Relaxed point defects in V5AlC2 (Immm)

Each is one defect in a periodic cell, named by the atoms that it adds and removes. Nearby atoms may have rearranged, and its site needn't be the most stable one. Unless it was free, the lattice is the bulk crystal's, which may come from another functional.

One C vacancy (Al8C15V40), relaxed in r2SCAN:
63
Lattice="-7.6387 -2.7071 5.5269 -15.2774 -5.4142 0 -6.111 -10.8284 0" pbc="T T T"
V -18.333 -10.828 0.002
V -15.271 -10.818 0.006
V -12.222 -10.821 0.006
V -9.149 -10.832 0
Al -15.281 -8.1 0
Al -12.245 -8.104 0.014
Al -9.143 -8.138 0.014
Al -6.107 -8.143 0
V -12.239 -5.411 0
V -9.166 -5.421 0.006
V -6.117 -5.424 0.006
V -19.898 -14.952 1.699
V -19.85 -12.168 1.702
V -16.802 -12.155 1.686
V -13.753 -12.152 1.686
V -10.703 -12.16 1.681
V -7.589 -9.557 1.706
V -16.815 -9.489 1.702
V -13.747 -9.477 1.706
V -10.694 -9.496 1.698
V -7.641 -6.765 1.706
V -16.768 -6.705 1.699
V -13.799 -6.686 1.706
V -10.694 -6.746 1.698
V -10.685 -4.083 1.681
V -7.636 -4.091 1.686
V -4.586 -4.088 1.686
C -18.333 -10.828 2.184
C -15.277 -10.817 2.176
C -12.225 -10.821 2.173
C -9.176 -10.834 2.17
C -12.213 -5.409 2.17
C -9.163 -5.421 2.173
C -6.112 -5.425 2.176
C -16.809 -13.539 3.348
C -19.857 -8.118 3.348
C -7.639 -2.707 3.332
C -22.924 -13.507 3.371
C -19.844 -13.5 3.371
C -16.821 -8.156 3.371
C -13.742 -8.149 3.371
C -10.694 -8.121 3.354
V -24.431 -14.865 3.817
V -18.344 -14.866 3.813
V -21.384 -14.817 3.799
V -21.388 -12.194 3.836
V -18.322 -12.202 3.838
V -15.276 -12.214 3.807
V -12.222 -12.211 3.802
V -18.344 -9.455 3.838
V -15.278 -9.463 3.836
V -12.216 -9.452 3.831
V -21.39 -9.443 3.807
V -18.321 -6.791 3.813
V -15.281 -6.84 3.799
V -12.235 -6.792 3.817
V -9.172 -6.791 3.831
V -9.166 -4.032 3.802
Al -25.981 -16.252 5.525
Al -22.9 -16.241 5.5
Al -13.765 -5.416 5.5
Al -10.684 -5.405 5.525
V -7.639 -2.707 5.525
